Relaxed structures from a DFT study of Co substituting for Si at the coincidence interface of B20 CoSi(001) with N-terminated TiN(111)

They can include metastable forms and reference structures, such as a clean host or a free molecule. Learned potentials proposed many of the starting structures, and made any amorphous part.

A periodic cell (Co73N60Si71Ti45, net moment 11.1 μB), relaxed in r2SCAN with the first 54 atoms held:
249
Lattice="8.7644 0 0 -4.3822 13.1466 0 0.7467 -0.1852 22.2947" pbc="T T T"
Ti 0.09 1.75 17.892
Ti 5.977 6.956 17.897
Ti 0.124 12.297 17.925
Ti 6.015 1.684 18.019
Ti 1.597 4.384 18.033
Ti 4.493 4.379 17.973
Ti 3.064 6.923 18.027
Ti 3.074 1.722 18.06
Ti 7.395 4.309 18.058
Ti 0.034 7.047 18.051
Ti 1.582 9.596 18.06
Ti 4.477 9.56 18.067
Ti -1.312 9.662 18.142
Ti -2.784 12.291 18.069
Ti 3.059 12.15 18.187
N 5.948 5.239 18.941
N 3.077 0.031 19.008
N 5.958 -0.015 18.958
N 1.532 2.603 18.969
N 4.574 2.638 19.04
N 7.462 2.602 19.043
N 3.011 5.203 19.038
N 0.084 5.272 19.012
N 8.906 0.105 19.114
N 4.559 7.703 19.064
N -1.406 7.953 19.092
N 0.186 10.664 19.104
N 1.567 7.877 19.211
N 3.033 10.432 19.178
N -2.846 10.471 19.238
Co 2.188 0.262 20.638
Si 5.327 7.133 20.629
Co -2.133 9.058 20.647
Co 2.132 9.245 20.639
Co 6.234 0.248 20.744
Si 5.294 2.733 20.652
Si 1.304 2.799 20.677
Si 0.887 11.247 20.675
Si -0.209 4.94 20.756
Co 2.172 4.979 20.778
Co 6.237 5.01 20.767
Si 1.281 7.085 20.806
Si -3.098 11.272 20.809
Si 8.546 0.301 20.894
Co 7.627 2.656 21.034
Co 3.392 11.308 21.538
Si 4.17 0.264 21.617
Si -0.113 9.065 21.648
Si 4.188 4.735 21.657
Co -0.956 6.961 21.7
Si 4.215 9.076 21.666
Co 3.294 2.582 21.787
Co 3.347 6.999 21.851
Co -1.056 11.274 21.852
Co 0.267 1.78 0.311
Co 4.817 1.88 0.511
Si 5.763 4.079 0.532
Si 1.22 4.105 0.636
Co 0.402 6.203 0.639
Co 0.443 10.613 0.644
Co 4.791 10.557 0.643
Si 1.312 12.828 0.617
Si -3.151 12.873 0.643
Co 4.811 6.237 0.692
Si 5.694 8.443 0.671
Si 1.281 8.501 0.721
Si 7.01 1.878 1.291
Si 2.669 1.847 1.485
Si -1.696 6.217 1.463
Si 2.646 10.684 1.489
Co 3.531 12.785 1.549
Co -0.854 3.971 1.566
Co 3.588 4.007 1.552
Si 2.675 6.246 1.561
Co -0.83 8.381 1.584
Co 3.567 8.415 1.605
Si -1.694 10.624 1.575
Co -0.83 12.788 1.564
Co 1.325 0.559 2.801
Co 5.735 0.563 2.776
Si 0.463 2.665 2.817
Si 4.881 2.668 2.806
Co 1.337 4.915 2.808
Co 5.742 4.909 2.775
Co 5.722 9.321 2.841
Si 0.485 7.07 2.885
Si 4.879 7.071 2.887
Co 1.347 9.333 2.851
Si 0.483 11.473 2.884
Si 4.85 11.47 2.881
Si 3.488 0.498 3.677
Si 7.853 0.512 3.656
Co 2.609 2.726 3.691
Co 6.989 2.739 3.695
Si -0.887 4.881 3.672
Si 3.497 4.872 3.676
Co -1.757 7.127 3.736
Co 2.621 7.127 3.744
Si -0.887 9.267 3.717
Si 3.477 9.288 3.719
Co 2.615 11.512 3.744
Co -1.76 11.502 3.761
Co 0.427 1.821 4.978
Co 4.819 1.812 4.971
Si 5.683 4.044 5.022
Si 1.302 4.062 5.021
Co 0.437 6.215 5.013
Co 4.819 6.204 4.997
Co 0.425 10.589 5.038
Co 4.802 10.597 5.037
Si -3.092 12.823 5.045
Si 1.305 8.458 5.084
Si 5.695 8.459 5.068
Si 1.296 12.819 5.061
Si 2.685 1.859 5.837
Si 7.055 1.86 5.844
Co -0.841 4.009 5.899
Co 3.549 3.992 5.88
Si -1.685 6.268 5.853
Si 2.684 6.263 5.865
Co 3.528 8.418 5.943
Si -1.682 10.656 5.923
Si 2.657 10.662 5.917
Co -0.825 12.768 5.941
Co 3.526 12.759 5.936
Co -0.817 8.432 5.99
Co 1.389 0.538 7.149
Co 5.78 4.912 7.129
Co 5.746 0.547 7.161
Si 4.859 2.645 7.241
Si 0.514 2.702 7.157
Co 1.383 4.946 7.153
Si 4.891 7.09 7.185
Co 5.793 9.323 7.194
Co 1.361 9.376 7.218
Si 0.509 7.12 7.295
Si 4.875 11.474 7.25
Si 0.468 11.472 7.442
Si 3.497 4.822 8.018
Co -1.739 7.092 8.046
Si 3.545 0.521 8.089
Si 7.825 0.453 8.081
Co 2.657 2.712 8.076
Co 7.001 2.757 8.086
Si -0.859 4.885 8.062
Co 2.618 7.126 8.111
Si 3.467 9.222 8.113
Co -1.721 11.499 8.147
Si -0.848 9.294 8.286
Co 2.516 11.533 8.401
Co 0.421 1.834 9.162
Co 4.823 6.131 9.174
Co 0.522 6.163 9.334
Co 4.806 10.569 9.275
Si 1.359 4.063 9.376
Si 5.707 4.069 9.37
Si 5.721 8.439 9.413
Si -3.072 12.852 9.399
Co 4.887 1.817 9.497
Co 0.52 10.465 9.866
Si 7.175 1.861 10.229
Si 2.774 6.036 10.248
Co 3.684 8.149 10.25
Si 1.317 12.869 10.177
Co -0.689 4.057 10.341
Co -1.011 8.024 10.288
Si 1.319 8.161 10.275
Co -1.009 12.952 10.273
Si 2.334 1.901 10.365
Co 3.613 3.872 10.377
Si 6.774 5.968 10.434
Si 2.818 10.304 10.363
Co -1.862 10.478 10.43
Co 3.697 12.872 10.367
N 7.38 2.636 11.821
N 1.64 2.47 11.938
N 4.489 2.691 11.881
N 3.032 5.264 11.853
N 0.092 10.521 11.937
N 0.071 5.183 11.987
N 6.019 5.413 11.992
N 1.541 7.849 12.033
N 4.462 7.91 12.005
N 1.561 13.021 11.971
N 8.903 -0.062 12.053
N 3.03 -0.019 12.069
N -1.348 7.863 12.095
N -2.818 10.502 12.064
N 2.982 10.526 12.07
Ti 4.491 0.951 12.886
Ti 0.15 3.491 12.896
Ti 7.435 0.839 12.953
Ti 3.044 3.51 12.99
Ti 5.931 3.554 12.986
Ti 1.518 6.093 13.024
Ti 4.521 6.205 13.003
Ti 3.046 8.736 13.012
Ti 0.083 8.815 12.966
Ti 5.949 8.783 13.011
Ti -1.336 11.396 13.011
Ti 4.517 11.389 13.024
Ti 1.564 0.823 13.095
Ti -1.312 6.157 13.145
Ti 1.519 11.377 13.115
N 5.955 1.751 14.228
N 4.494 4.4 14.242
N 0.099 1.726 14.285
N 3.062 1.749 14.284
N 1.568 4.339 14.26
N 7.429 4.348 14.271
N 0.134 6.997 14.345
N 3.015 7.002 14.302
N 5.948 7.027 14.327
N -1.342 9.639 14.338
N 4.484 9.628 14.345
N -2.814 12.238 14.349
N 0.107 12.257 14.338
N 3.029 12.251 14.32
N 1.556 9.62 14.354
Ti 7.418 2.64 15.442
Ti 3.047 0.001 15.512
Ti 5.973 0.032 15.488
Ti 1.58 2.611 15.489
Ti 4.509 2.623 15.478
Ti 0.114 5.207 15.544
Ti 3.044 5.245 15.475
Ti 5.946 5.251 15.495
Ti -1.336 7.911 15.535
Ti 1.567 7.883 15.545
Ti 4.473 7.874 15.543
Ti 8.857 -0.059 15.566
Ti -2.808 10.496 15.578
Ti 0.102 10.499 15.562
Ti 3.038 10.5 15.585
N 1.589 0.858 16.732
N 4.502 0.904 16.713
N 7.418 0.864 16.696
N 0.108 3.497 16.692
N 3.03 3.489 16.707
N 5.97 3.488 16.682
N -1.323 6.128 16.71
N 1.562 6.126 16.741
N 4.479 6.102 16.712
N 1.603 11.385 16.748
N 3.03 8.729 16.801
N 0.106 8.782 16.796
N 5.962 8.774 16.77
N -1.361 11.389 16.766
N 4.492 11.365 16.821

A periodic cell (Co73N60Si71Ti45, net moment 8.5 μB), relaxed in r2SCAN with the first 54 atoms held:
249
Lattice="8.7644 0 0 -4.3822 13.1466 0 0.7467 -0.1852 22.2947" pbc="T T T"
Ti 0.09 1.75 17.892
Ti 5.977 6.956 17.897
Ti 0.124 12.297 17.925
Ti 6.015 1.684 18.019
Ti 1.597 4.384 18.033
Ti 4.493 4.379 17.973
Ti 3.064 6.923 18.027
Ti 3.074 1.722 18.06
Ti 7.395 4.309 18.058
Ti 0.034 7.047 18.051
Ti 1.582 9.596 18.06
Ti 4.477 9.56 18.067
Ti -1.312 9.662 18.142
Ti -2.784 12.291 18.069
Ti 3.059 12.15 18.187
N 5.948 5.239 18.941
N 3.077 0.031 19.008
N 5.958 -0.015 18.958
N 1.532 2.603 18.969
N 4.574 2.638 19.04
N 7.462 2.602 19.043
N 3.011 5.203 19.038
N 0.084 5.272 19.012
N 8.906 0.105 19.114
N 4.559 7.703 19.064
N -1.406 7.953 19.092
N 0.186 10.664 19.104
N 1.567 7.877 19.211
N 3.033 10.432 19.178
N -2.846 10.471 19.238
Co 2.188 0.262 20.638
Si 5.327 7.133 20.629
Co -2.133 9.058 20.647
Co 2.132 9.245 20.639
Co 6.234 0.248 20.744
Si 5.294 2.733 20.652
Si 1.304 2.799 20.677
Si 0.887 11.247 20.675
Si -0.209 4.94 20.756
Co 2.172 4.979 20.778
Co 6.237 5.01 20.767
Si 1.281 7.085 20.806
Si -3.098 11.272 20.809
Si 8.546 0.301 20.894
Co 7.627 2.656 21.034
Co 3.392 11.308 21.538
Si 4.17 0.264 21.617
Si -0.113 9.065 21.648
Si 4.188 4.735 21.657
Co -0.956 6.961 21.7
Si 4.215 9.076 21.666
Co 3.294 2.582 21.787
Co 3.347 6.999 21.851
Co -1.056 11.274 21.852
Co 0.259 1.779 0.323
Co 4.805 1.882 0.515
Si 5.749 4.078 0.536
Si 1.212 4.102 0.64
Co 0.389 6.199 0.64
Co 0.428 10.608 0.646
Co 4.774 10.566 0.641
Si 1.291 12.827 0.615
Si -3.153 12.876 0.633
Co 4.797 6.235 0.695
Si 5.681 8.438 0.672
Si 1.271 8.495 0.72
Si 6.99 1.882 1.292
Si 2.655 1.85 1.489
Si -1.713 6.211 1.466
Si 2.624 10.674 1.485
Co 3.519 12.771 1.539
Co -0.871 3.97 1.57
Co 3.569 4.007 1.559
Si 2.656 6.242 1.564
Co -0.844 8.378 1.582
Co 3.549 8.414 1.602
Si -1.709 10.627 1.577
Co -0.848 12.794 1.567
Co 1.292 0.561 2.79
Co 5.715 0.565 2.775
Si 0.435 2.667 2.829
Si 4.851 2.666 2.82
Co 1.311 4.911 2.817
Co 5.718 4.907 2.785
Co 1.313 9.333 2.85
Co 5.694 9.322 2.836
Si 0.456 7.061 2.887
Si 4.847 7.065 2.89
Si 0.456 11.475 2.882
Si 4.823 11.466 2.886
Si 3.458 0.501 3.685
Si 7.821 0.511 3.659
Co 2.577 2.721 3.707
Co 6.956 2.739 3.707
Si -0.919 4.871 3.681
Si 3.461 4.859 3.688
Co -1.79 7.12 3.742
Si -0.922 9.264 3.708
Si 3.443 9.284 3.713
Co 2.579 11.515 3.743
Co 2.588 7.116 3.751
Co -1.788 11.51 3.765
Co 0.388 1.815 4.981
Co 4.772 1.815 4.992
Si 5.634 4.033 5.04
Si 1.265 4.053 5.049
Co 0.395 6.202 5.019
Co 4.761 6.196 4.997
Co 0.371 10.59 5.035
Co 4.758 10.598 5.035
Si 1.262 8.447 5.066
Si 5.643 8.452 5.058
Si -3.131 12.824 5.052
Si 1.251 12.826 5.071
Si 7.006 1.846 5.846
Si 2.643 1.846 5.865
Co -0.883 4.01 5.924
Co 3.498 3.976 5.918
Si -1.731 6.254 5.857
Si 2.635 6.252 5.887
Co 3.482 8.417 5.933
Si -1.736 10.655 5.924
Si 2.611 10.665 5.912
Co 3.475 12.763 5.928
Co -0.869 8.417 5.957
Co -0.869 12.758 5.953
Co 5.701 4.941 7.104
Co 1.326 0.525 7.167
Co 5.671 0.55 7.193
Si 0.462 2.689 7.165
Co 1.345 4.939 7.19
Si 4.815 7.091 7.173
Co 5.731 9.321 7.178
Co 1.291 9.36 7.163
Si 4.815 11.477 7.242
Si 4.809 2.678 7.349
Si 0.444 7.099 7.284
Si 0.397 11.448 7.45
Co 6.967 2.708 8.039
Co -1.81 7.116 8.042
Si 7.757 0.441 8.096
Si 3.458 0.479 8.122
Co 2.585 2.7 8.117
Si 3.501 4.784 8.093
Si -1.014 4.868 8.131
Co 2.525 7.142 8.135
Si 3.361 9.224 8.109
Si -0.851 9.255 8.199
Co -1.8 11.433 8.202
Co 2.421 11.54 8.43
Co 0.334 1.846 9.183
Co 4.732 6.224 9.173
Co 4.702 10.564 9.238
Co 0.405 6.158 9.338
Si 1.296 4.07 9.386
Si 5.585 8.427 9.392
Si -3.192 12.85 9.408
Co 5.747 4.043 9.451
Co 4.755 1.754 9.559
Co 0.309 10.482 9.979
Si 7.053 1.947 10.226
Si 1.199 12.823 10.182
Si 2.273 1.798 10.339
Si 2.69 6.036 10.253
Si 6.698 6.035 10.308
Co -1.113 8.148 10.251
Si 1.194 8.181 10.268
Co 3.574 8.161 10.291
Co -1.13 12.828 10.28
Co 3.471 3.854 10.407
Si 2.72 10.328 10.367
Si -2.061 10.415 10.383
Co 3.592 12.898 10.404
Co -0.634 4.085 10.534
N 7.408 2.631 11.84
N 4.504 2.681 11.85
N 1.675 2.475 11.907
N 3.025 5.266 11.85
N 6.045 5.384 11.891
N 1.606 13.019 11.942
N 8.915 -0.061 12.046
N 0.123 5.176 12.001
N 1.564 7.858 12.005
N 4.479 7.926 11.991
N -2.746 10.494 12.007
N 0.17 10.524 12.027
N 3.053 -0.012 12.078
N -1.338 7.887 12.091
N 3.005 10.534 12.063
Ti 4.526 0.963 12.882
Ti 0.18 3.469 12.942
Ti 7.459 0.845 12.963
Ti 3.065 3.499 13.021
Ti 5.945 3.543 12.975
Ti 1.542 6.091 13.034
Ti 4.536 6.196 12.973
Ti 3.067 8.739 13.02
Ti 0.106 8.814 12.979
Ti -1.285 11.431 13
Ti 4.535 11.402 13.025
Ti 1.593 0.831 13.091
Ti -1.289 6.155 13.074
Ti 5.964 8.745 13.057
Ti 1.565 11.374 13.156
N 5.971 1.756 14.223
N 4.511 4.403 14.231
N 0.117 1.725 14.288
N 3.081 1.747 14.28
N 1.586 4.34 14.27
N 7.439 4.354 14.259
N 0.14 6.994 14.333
N 3.035 7 14.29
N 5.965 7.016 14.302
N 4.502 9.636 14.333
N -2.794 12.23 14.34
N 0.129 12.258 14.344
N 3.061 12.255 14.322
N -1.327 9.64 14.351
N 1.576 9.618 14.364
Ti 7.426 2.642 15.446
Ti 3.058 0.003 15.507
Ti 5.99 0.031 15.492
Ti 1.594 2.613 15.49
Ti 4.523 2.622 15.475
Ti 0.126 5.213 15.535
Ti 3.059 5.246 15.469
Ti 5.958 5.263 15.468
Ti -1.325 7.894 15.53
Ti 1.583 7.884 15.543
Ti 4.484 7.876 15.538
Ti 8.873 -0.051 15.562
Ti -2.794 10.494 15.576
Ti 0.112 10.49 15.573
Ti 3.061 10.493 15.593
N 1.599 0.861 16.734
N 4.511 0.906 16.713
N 7.427 0.867 16.697
N 0.115 3.499 16.691
N 3.04 3.491 16.706
N 5.978 3.493 16.677
N -1.318 6.125 16.707
N 1.569 6.124 16.737
N 4.489 6.101 16.708
N 3.037 8.725 16.803
N 0.113 8.776 16.796
N 5.971 8.773 16.766
N -1.353 11.389 16.766
N 1.612 11.386 16.751
N 4.504 11.367 16.82

A periodic cell (Co73N60Si71Ti45, net moment 8.9 μB), relaxed in r2SCAN with the first 54 atoms held:
249
Lattice="8.7644 0 0 -4.3822 13.1466 0 0.7467 -0.1852 22.2947" pbc="T T T"
Ti 0.09 1.75 17.892
Ti 5.977 6.956 17.897
Ti 0.124 12.297 17.925
Ti 6.015 1.684 18.019
Ti 1.597 4.384 18.033
Ti 4.493 4.379 17.973
Ti 3.064 6.923 18.027
Ti 3.074 1.722 18.06
Ti 7.395 4.309 18.058
Ti 0.034 7.047 18.051
Ti 1.582 9.596 18.06
Ti 4.477 9.56 18.067
Ti -1.312 9.662 18.142
Ti -2.784 12.291 18.069
Ti 3.059 12.15 18.187
N 5.948 5.239 18.941
N 3.077 0.031 19.008
N 5.958 -0.015 18.958
N 1.532 2.603 18.969
N 4.574 2.638 19.04
N 7.462 2.602 19.043
N 3.011 5.203 19.038
N 0.084 5.272 19.012
N 8.906 0.105 19.114
N 4.559 7.703 19.064
N -1.406 7.953 19.092
N 0.186 10.664 19.104
N 1.567 7.877 19.211
N 3.033 10.432 19.178
N -2.846 10.471 19.238
Co 2.188 0.262 20.638
Si 5.327 7.133 20.629
Co -2.133 9.058 20.647
Co 2.132 9.245 20.639
Co 6.234 0.248 20.744
Si 5.294 2.733 20.652
Si 1.304 2.799 20.677
Si 0.887 11.247 20.675
Si -0.209 4.94 20.756
Co 2.172 4.979 20.778
Co 6.237 5.01 20.767
Si 1.281 7.085 20.806
Si -3.098 11.272 20.809
Si 8.546 0.301 20.894
Co 7.627 2.656 21.034
Co 3.392 11.308 21.538
Si 4.17 0.264 21.617
Si -0.113 9.065 21.648
Si 4.188 4.735 21.657
Co -0.956 6.961 21.7
Si 4.215 9.076 21.666
Co 3.294 2.582 21.787
Co 3.347 6.999 21.851
Co -1.056 11.274 21.852
Co 0.261 1.772 0.31
Co 4.808 1.875 0.515
Si 5.752 4.073 0.531
Si 1.211 4.099 0.633
Co 0.399 6.2 0.639
Co 0.435 10.605 0.65
Co 4.781 10.564 0.633
Si 1.293 12.817 0.616
Si -3.154 12.867 0.641
Co 4.803 6.236 0.688
Si 5.684 8.44 0.682
Si 1.272 8.491 0.724
Si 6.999 1.866 1.29
Si 2.654 1.837 1.485
Co -0.862 3.958 1.549
Co 3.577 3.999 1.548
Si -1.706 6.204 1.459
Si 2.632 10.662 1.494
Co 3.522 12.758 1.54
Si 2.663 6.241 1.562
Co -0.843 8.374 1.584
Co 3.546 8.407 1.604
Si -1.711 10.613 1.58
Co -0.842 12.776 1.567
Co 1.304 0.542 2.8
Co 5.719 0.547 2.773
Si 0.438 2.648 2.812
Si 4.861 2.654 2.809
Co 1.316 4.902 2.802
Co 5.719 4.903 2.772
Si 0.462 7.057 2.889
Si 4.855 7.063 2.887
Co 1.324 9.318 2.862
Co 5.706 9.305 2.858
Si 4.832 11.447 2.888
Si 0.461 11.453 2.895
Si 3.464 0.478 3.68
Si 7.831 0.486 3.656
Co 2.584 2.707 3.689
Co 6.97 2.71 3.697
Si -0.912 4.859 3.661
Si 3.47 4.856 3.671
Co -1.781 7.102 3.737
Si -0.909 9.248 3.725
Si 3.457 9.266 3.726
Co 2.595 7.111 3.752
Co -1.78 11.486 3.769
Co 2.593 11.49 3.754
Co 0.399 1.798 4.975
Co 4.787 1.791 4.97
Si 1.27 4.04 5.011
Si 5.649 4.02 5.01
Co 0.402 6.191 5.011
Co 4.787 6.181 4.993
Co 4.772 10.579 5.048
Si -3.121 12.8 5.049
Si 1.276 8.435 5.103
Si 5.661 8.433 5.072
Co 0.402 10.57 5.057
Si 1.262 12.794 5.068
Si 2.651 1.832 5.835
Si 7.019 1.834 5.835
Co -0.882 3.982 5.891
Co 3.511 3.97 5.874
Si -1.726 6.24 5.853
Si 2.649 6.238 5.867
Co 3.495 8.399 5.949
Si -1.713 10.629 5.933
Si 2.617 10.627 5.943
Co 3.489 12.737 5.936
Co -0.857 8.386 5.98
Co -0.857 12.734 5.954
Si 0.477 2.679 7.145
Co 1.332 4.913 7.143
Co 5.728 4.885 7.123
Co 1.352 0.513 7.156
Co 5.707 0.537 7.17
Si 4.813 2.63 7.233
Si 4.834 7.055 7.182
Co 5.765 9.294 7.194
Si 4.844 11.452 7.242
Si 0.466 7.079 7.304
Co 1.308 9.318 7.268
Si 0.418 11.439 7.456
Si 3.443 4.806 8.015
Si -0.911 4.856 8.04
Si 7.782 0.426 8.086
Si 3.497 0.491 8.096
Co 2.617 2.692 8.078
Co 6.947 2.731 8.082
Co -1.797 7.048 8.057
Co 2.577 7.063 8.12
Si -0.825 9.202 8.236
Si 3.376 9.17 8.157
Co -1.764 11.445 8.24
Co 2.446 11.537 8.431
Co 0.364 1.832 9.154
Co 4.761 6.11 9.185
Co 4.733 10.542 9.226
Si 1.318 4.036 9.364
Si 5.653 4.051 9.368
Co 0.429 6.105 9.364
Si 5.615 8.373 9.373
Si -3.134 12.88 9.399
Co 4.854 1.794 9.464
Co 1.274 8.348 10.012
Co 0.228 10.58 9.975
Si 7.128 1.847 10.235
Si 1.257 12.868 10.195
Co -0.746 4.031 10.299
Si 2.668 6.068 10.258
Co -1.12 8.111 10.278
Co 3.663 8.129 10.318
Co -1.065 12.942 10.281
Si 2.295 1.883 10.354
Co 3.57 3.876 10.376
Si 6.721 5.965 10.409
Si 2.773 10.337 10.366
Si -2.088 10.364 10.386
Co 3.658 12.86 10.386
N 7.372 2.633 11.82
N 3.025 5.261 11.835
N 1.638 2.478 11.929
N 4.489 2.697 11.892
N 1.598 7.858 11.942
N 0.07 5.194 11.967
N 6.017 5.42 11.986
N 4.504 7.936 12.015
N -2.731 10.502 12.009
N 0.166 10.553 12.001
N 1.58 13.036 11.973
N 8.915 -0.064 12.051
N 3.049 -0.014 12.09
N -1.343 7.886 12.093
N 3.009 10.544 12.064
Ti 4.509 0.968 12.9
Ti 0.15 3.509 12.877
Ti 0.153 8.805 12.879
Ti 7.448 0.847 12.962
Ti 3.045 3.519 12.992
Ti 5.934 3.564 12.981
Ti 1.531 6.13 12.988
Ti 4.522 6.213 12.989
Ti 3.043 8.734 13
Ti -1.278 11.425 13.028
Ti 4.532 11.407 13.034
Ti 1.578 0.837 13.103
Ti -1.3 6.169 13.124
Ti 5.97 8.754 13.078
Ti 1.564 11.381 13.148
N 5.963 1.759 14.233
N 1.569 4.351 14.249
N 4.497 4.408 14.24
N 0.107 1.734 14.282
N 3.068 1.757 14.287
N 7.434 4.356 14.262
N 0.146 7.01 14.322
N 3.024 7.007 14.288
N 5.958 7.027 14.323
N -1.317 9.645 14.348
N 4.503 9.642 14.341
N -2.796 12.234 14.344
N 3.06 12.26 14.321
N 1.574 9.621 14.35
N 0.129 12.263 14.352
Ti 7.427 2.647 15.441
Ti 3.053 0.002 15.515
Ti 5.988 0.029 15.496
Ti 1.583 2.615 15.487
Ti 4.512 2.625 15.48
Ti 0.123 5.211 15.531
Ti 3.043 5.252 15.467
Ti 5.953 5.268 15.486
Ti -1.316 7.915 15.531
Ti 1.576 7.887 15.531
Ti 4.48 7.884 15.543
Ti 8.872 -0.052 15.567
Ti -2.796 10.506 15.581
Ti 0.114 10.487 15.564
Ti 3.064 10.498 15.587
N 1.597 0.865 16.735
N 4.51 0.907 16.714
N 7.425 0.869 16.698
N 0.112 3.503 16.69
N 3.034 3.495 16.704
N 5.974 3.495 16.677
N -1.319 6.131 16.707
N 1.564 6.128 16.735
N 4.481 6.105 16.709
N 3.034 8.729 16.802
N 0.114 8.78 16.797
N 5.97 8.776 16.765
N -1.351 11.388 16.767
N 1.613 11.386 16.751
N 4.503 11.366 16.823
